Orthorhombic Zr3Bi2P from first principles

This crystal was modelled from Hf3Bi2Sb (Cmcm; itself a constructed crystal) by replacing Hf by Zr, then replacing Sb by P.

We optimised the atoms and lattice with plane-wave r2SCAN, keeping the symmetry. For comparison we relaxed it with the hybrid HSEsol, PBEsol and the machine-learned potential PET-OMAD-S.

Computing times, on virtual CPUs of a shared AMD EPYC server
Method | k-points | One run
r2SCAN | 9×9×2 | 1.7 min on 1 CPU
PBEsol | 9×9×2 | 74 s on 1 CPU
r2SCAN+SOC | 9×9×2 | 93 s on 4 CPUs
HSEsol | 9×9×2 | 67 s on 8 CPUs
PET-OMAD-S | n/a | under 1 s on 1 CPU
One run is the wall time to compute the 12-atom cell from scratch, at fixed geometry with those k-points, plus any analysis of its bands, orbitals and charges, which differs between methods.

The formation energy's elemental references include orthorhombic P. HSEsol tends to make a metal's bands too wide and its moments too large, so a GGA is often nearer to measurement. HSEsol is HSE06's screened hybrid on PBEsol in place of PBE. The density of states is a broadened average over interpolated bands, and can be 20% or more from the value at the Fermi level itself.

Property | Method and value
Formation energy (eV/atom) | r2SCAN gives −0.758, PBEsol gives −0.743, PET-OMAD-S gives −0.756
Volume per atom (Å³) | r2SCAN gives 22.70, HSEsol gives 21.79, PBEsol gives 21.96, PET-OMAD-S gives 21.92
Bulk modulus (GPa) | r2SCAN gives 106, PBEsol gives 110, PET-OMAD-S gives 106
Density of states within 0.4 eV of E_F (states/eV per atom) | r2SCAN gives 0.51, HSEsol gives 0.39, PBEsol gives 0.56
Shear modulus (GPa) | r2SCAN gives 65, PBEsol gives 65, PET-OMAD-S gives 58
Debye temperature from elasticity (K) | r2SCAN gives 317, PBEsol gives 317, PET-OMAD-S gives 298

It has no band gap in r2SCAN, and the states at the Fermi level are mainly Zr d. It has none in HSEsol either.

At 0 K, PBEsol finds no imaginary vibration at the zone centre.

data_Zr3Bi2P
_symmetry_space_group_name_H-M 'Cmcm'
_symmetry_Int_Tables_number 63
_cell_length_a 3.63
_cell_length_b 10.488
_cell_length_c 14.308
_cell_angle_alpha 90
_cell_angle_beta 90
_cell_angle_gamma 90
loop_
_atom_site_label
_atom_site_fract_x
_atom_site_fract_y
_atom_site_fract_z
P1 0 0.1564 0.25
Zr1 0 0.1332 0.75
Zr2 0 0.577 0.123
Bi1 0 0.141 0.549